Relaxed crystal structures

Y2PtZn16 (R3m), relaxed in r2SCAN+rVV10:
{"group": "R3m", "cell": {"a": 8.811, "c": 12.939}, "sites": [["Y", "3a", 0, 0, 0], ["Y", "3a", 0, 0, 0.328], ["Pt", "3a", 0, 0, 0.562], ["Zn", "3a", 0, 0, 0.764], ["Zn", "9b", 0.1639, 0.8361, 0.1481], ["Zn", "9b", 0.1658, 0.8342, 0.4946], ["Zn", "9b", 0.1714, 0.8286, 0.843], ["Zn", "18c", 0.0417, 0.3746, 0.3275]]}

Y2Zn3 (Cmcm), relaxed in r2SCAN+rVV10:
{"group": "Cmcm", "cell": {"a": 3.638, "b": 26.58, "c": 4.373}, "sites": [["Y", "4c", 0, 0.0718, 0.25], ["Y", "4c", 0, 0.7924, 0.25], ["Zn", "4c", 0, 0.3825, 0.25], ["Zn", "4c", 0, 0.4767, 0.25], ["Zn", "4c", 0, 0.6694, 0.25]]}

Y2Zn3 (Immm), relaxed in r2SCAN+rVV10:
{"group": "Immm", "cell": {"a": 9.061, "b": 5.432, "c": 4.221}, "sites": [["Y", "4f", 0.2022, 0.5, 0], ["Zn", "2a", 0, 0, 0], ["Zn", "4h", 0, 0.2629, 0.5]]}

YCoZn11 (C2/m), relaxed in r2SCAN+rVV10:
{"group": "C2/m", "cell": {"a": 4.986, "b": 12.363, "c": 6.624, "beta": 111.93}, "sites": [["Y", "2a", 0, 0, 0], ["Co", "2c", 0, 0, 0.5], ["Zn", "2d", 0, 0.5, 0.5], ["Zn", "4e", 0.25, 0.25, 0], ["Zn", "8j", 0.118, 0.3916, 0.2223], ["Zn", "8j", 0.1632, 0.1736, 0.3578]]}

Y3MgZn4 (R-3m), relaxed in r2SCAN+rVV10:
{"group": "R-3m", "cell": {"a": 4.895, "c": 24.397}, "sites": [["Y", "3a", 0, 0, 0], ["Y", "6c", 0, 0, 0.2446], ["Mg", "3b", 0, 0, 0.5], ["Zn", "6c", 0, 0, 0.1249], ["Zn", "6c", 0, 0, 0.3742]]}

Y3MgZn4 (P4/mmm), relaxed in r2SCAN+rVV10:
{"group": "P4/mmm", "cell": {"a": 3.463, "c": 14.034}, "sites": [["Mg", "1a", 0, 0, 0], ["Y", "1b", 0, 0, 0.5], ["Y", "2g", 0, 0, 0.2418], ["Zn", "2h", 0.5, 0.5, 0.1073], ["Zn", "2h", 0.5, 0.5, 0.3739]]}

YZn (Pm-3m), relaxed in PBEsol:
{"group": "Pm-3m", "cell": {"a": 3.521}, "sites": [["Y", "1a", 0, 0, 0], ["Zn", "1b", 0.5, 0.5, 0.5]]}

Y2Zn15Ga2 (R-3m), relaxed in r2SCAN+rVV10:
{"group": "R-3m", "cell": {"a": 8.911, "c": 12.806}, "sites": [["Y", "6c", 0, 0, 0.3346], ["Zn", "9d", 0.5, 0, 0.5], ["Zn", "18f", 0.3063, 0, 0], ["Zn", "18h", 0.1612, 0.8388, 0.4894], ["Ga", "6c", 0, 0, 0.0987]]}

YMgZn17 (R3m), relaxed in r2SCAN+rVV10:
{"group": "R3m", "cell": {"a": 8.777, "c": 12.936}, "sites": [["Y", "3a", 0, 0, -0.0001], ["Mg", "3a", 0, 0, 0.3019], ["Zn", "3a", 0, 0, 0.5585], ["Zn", "3a", 0, 0, 0.7607], ["Zn", "9b", 0.1643, 0.8357, 0.1484], ["Zn", "9b", 0.1701, 0.8299, 0.4999], ["Zn", "9b", 0.1709, 0.8291, 0.8417], ["Zn", "18c", 0.0347, 0.3633, 0.3299]]}
